Relaxed crystal structures

Pd2Ag5Au5 (C2/m), relaxed in r2SCAN:
{"group": "C2/m", "cell": {"a": 12.246, "b": 4.1, "c": 9.056, "beta": 116.75}, "sites": [["Pd", "4i", 0.1671, 0, 0.4993], ["Ag", "2a", 0, 0, 0], ["Ag", "4i", 0.0821, 0, 0.7462], ["Ag", "4i", 0.2512, 0, 0.2553], ["Au", "2d", 0, 0.5, 0.5], ["Au", "4i", 0.3335, 0, 0.9998], ["Au", "4i", 0.4132, 0, 0.7432]]}

Ti6PdAu (Pm-3), relaxed in r2SCAN:
{"group": "Pm-3", "cell": {"a": 5.071}, "sites": [["Pd", "1a", 0, 0, 0], ["Au", "1b", 0.5, 0.5, 0.5], ["Ti", "6f", 0.2511, 0, 0.5]]}

Hf6PdAu (Pm-3), relaxed in r2SCAN:
{"group": "Pm-3", "cell": {"a": 5.424}, "sites": [["Pd", "1a", 0, 0, 0], ["Au", "1b", 0.5, 0.5, 0.5], ["Hf", "6f", 0.2493, 0, 0.5]]}

Hf4PdAu (P4/mmm), relaxed in r2SCAN:
{"group": "P4/mmm", "cell": {"a": 3.247, "c": 11.26}, "sites": [["Pd", "1a", 0, 0, 0], ["Au", "1d", 0.5, 0.5, 0.5], ["Hf", "2h", 0.5, 0.5, 0.1538], ["Hf", "2g", 0, 0, 0.3338]]}

Hf2Pd5Au (P4/mmm), relaxed in r2SCAN:
{"group": "P4/mmm", "cell": {"a": 4.03, "c": 7.988}, "sites": [["Hf", "1a", 0, 0, 0], ["Hf", "1b", 0, 0, 0.5], ["Au", "1c", 0.5, 0.5, 0], ["Pd", "1d", 0.5, 0.5, 0.5], ["Pd", "4i", 0, 0.5, 0.2517]]}

Ti6PdAu (Pm-3), relaxed in PBEsol:
{"group": "Pm-3", "cell": {"a": 5.019}, "sites": [["Pd", "1a", 0, 0, 0], ["Au", "1b", 0.5, 0.5, 0.5], ["Ti", "6f", 0.248, 0, 0.5]]}

Hf4PdAu (Cmmm), relaxed in r2SCAN:
{"group": "Cmmm", "cell": {"a": 11.548, "b": 4.539, "c": 4.537}, "sites": [["Pd", "2a", 0, 0, 0], ["Au", "2c", 0.5, 0, 0.5], ["Hf", "4g", 0.3391, 0, 0], ["Hf", "4h", 0.1602, 0, 0.5]]}

Th4PdAu (I422), relaxed in r2SCAN:
{"group": "I422", "cell": {"a": 7.426, "c": 5.926}, "sites": [["Pd", "2a", 0, 0, 0], ["Au", "2b", 0, 0, 0.5], ["Th", "8j", 0.1594, 0.6594, 0.25]]}

Ti6PdAu (P4/mmm), relaxed in r2SCAN:
{"group": "P4/mmm", "cell": {"a": 3.073, "c": 14.025}, "sites": [["Pd", "1a", 0, 0, 0], ["Au", "1b", 0, 0, 0.5], ["Ti", "2h", 0.5, 0.5, 0.1179], ["Ti", "2g", 0, 0, 0.243], ["Ti", "2h", 0.5, 0.5, 0.3699]]}

Ti6PdAu (F4132), relaxed in r2SCAN:
{"group": "F4_132", "cell": {"a": 10.138}, "sites": [["Pd", "8a", 0, 0, 0], ["Au", "8b", 0.5, 0.5, 0.5], ["Ti", "48g", 0.125, 0.0012, 0.2488]]}
